Relaxed structures from a DFT study of C on Si's site next to Ga on Si's site in SiO2 (P3221)

They can include metastable forms, forms that only their symmetry keeps from distorting, and reference structures, such as a clean host or a free molecule. Many lattices were held, and may come from another functional. Learned potentials proposed many of the starting structures, and made any amorphous part.

A supercell with the defect (1 C, 1 Ga, 96 O and 46 Si atoms, net moment 1 μB), relaxed in HSE06:
144
Lattice="-12.2981 4.2602 0 -2.4596 -12.7805 0 7.3788 4.2602 10.8321" pbc="T T T"
Ga -13.462 -6.173 0.038
Si -8.555 2.286 0.007
O -4.671 -10.12 0.482
O -7.06 -6.09 0.528
O -2.207 -6.021 0.606
O -4.633 -1.755 0.628
O -12.001 2.487 0.643
O -11.848 -5.914 0.721
O -9.57 -1.798 0.662
O -7.098 2.52 0.658
O -4.625 -6.829 1.109
O -12.041 -2.524 1.137
O -7.092 -2.5 1.14
O -2.164 -2.549 1.083
O -9.452 -6.793 1.234
O -9.545 1.743 1.165
O -4.631 1.798 1.182
O -2.201 -11.044 1.569
Si -6.078 -6.517 1.732
Si -1.205 -6.541 1.754
Si -8.542 -2.276 1.806
Si -3.578 -2.195 1.759
Si -11.002 1.984 1.803
Si -6.097 2.035 1.823
Si -10.926 -6.522 1.855
C -3.147 -10.98 2.355
O -1.735 -7.935 2.393
O 0.758 -3.652 2.443
O -11.499 -7.913 2.461
O -6.591 -7.857 2.465
O -9.031 -3.653 2.48
O -6.597 0.648 2.464
O -4.091 -3.485 2.56
O -1.419 0.749 2.553
O -5.991 -5.311 2.799
O -3.386 -0.941 2.763
O -1.122 -5.43 2.929
O -8.461 -1.14 2.947
O 1.372 -1.152 2.96
O -6.006 3.155 2.979
O -3.454 -9.917 3.051
O -10.815 -5.487 3.098
Si -2.555 -8.601 3.588
Si -7.531 -8.481 3.618
Si -5.065 -4.256 3.585
Si -0.186 -4.291 3.586
Si -7.522 -0.014 3.607
Si -2.525 0.09 3.618
Si -9.97 4.235 3.607
Si -9.932 -4.276 3.666
O -3.617 -7.577 4.211
O -1.11 -3.142 4.244
O -3.468 1.222 4.225
O -8.464 -7.346 4.27
O -6.019 -3.2 4.331
O -10.907 -3.148 4.277
O -8.462 1.1 4.285
O 1.376 1.093 4.285
O -1.587 -9.175 4.728
O -4.147 -5.031 4.66
O 0.745 -4.915 4.746
O -6.559 -0.66 4.725
O -8.972 -4.828 4.843
O -1.675 -0.633 4.765
O -9.051 3.608 4.769
O -4.133 3.676 4.779
Si -3.638 -6.395 5.33
Si 1.302 -6.269 5.414
Si -8.498 -6.243 5.448
Si -6.079 -2.023 5.434
Si -1.172 -2.029 5.412
Si -8.544 2.233 5.43
Si 1.338 2.225 5.433
Si -3.614 2.3 5.427
O -2.15 -6.173 5.902
O 0.28 -1.761 6.049
O -7.028 -6.058 6.069
O -4.614 -1.773 6.053
O -9.547 -1.735 6.054
O -7.096 2.5 6.074
O -2.173 2.523 6.105
O 2.782 2.46 6.085
O -4.589 -6.847 6.543
O -4.642 1.739 6.531
O 0.304 -6.755 6.589
O -2.181 -2.52 6.567
O 2.729 -2.513 6.574
O -7.093 -2.449 6.604
O 0.288 1.788 6.572
O -7.045 6.037 6.606
Si -1.188 -6.529 7.148
Si -6.027 -6.582 7.221
Si -3.632 -2.271 7.236
Si -8.552 -2.211 7.236
Si 1.284 -2.237 7.222
Si -6.084 1.976 7.217
Si -1.155 2.016 7.252
Si 3.797 1.996 7.25
O -6.617 0.599 7.847
O -4.092 4.806 7.84
O -1.671 -7.879 7.877
O 3.234 -7.864 7.866
O -4.175 -3.63 7.894
O 0.73 -3.595 7.881
O -1.655 0.629 7.896
O 3.292 0.621 7.915
O -1.224 -5.314 8.21
O -5.938 -5.492 8.389
O 3.768 -5.345 8.383
O -3.537 -1.128 8.368
O 1.366 -1.09 8.352
O -5.984 3.091 8.38
O -1.073 3.136 8.406
O 3.84 3.14 8.386
Si -0.304 -4.219 8.946
Si 2.331 -8.512 9.025
Si -2.614 0.002 9.039
Si 2.289 0.036 9.038
Si -7.608 0.077 9.029
Si -5.044 4.235 9.009
Si -0.151 4.293 9.04
Si -5.129 -4.259 9.054
O 3.738 -2.953 9.5
O -1.23 -3.082 9.606
O -3.56 1.154 9.645
O 1.346 1.205 9.621
O -5.965 5.412 9.608
O 1.392 -7.378 9.69
O -6.166 -3.214 9.651
O -1.089 5.435 9.669
O 0.534 -4.914 10.133
O -4.159 -4.854 10.215
O -1.708 -0.608 10.228
O -4.142 3.638 10.205
O 5.716 3.637 10.179
O 0.78 3.687 10.212
O 3.149 -0.555 10.271
O -6.802 -0.396 10.311
Si 1.183 -6.222 10.777
Si -1.191 -2.014 10.822
Si 3.716 -1.978 10.782
Si -3.64 2.241 10.831
Si 6.243 2.244 10.789
Si 1.286 2.284 10.82
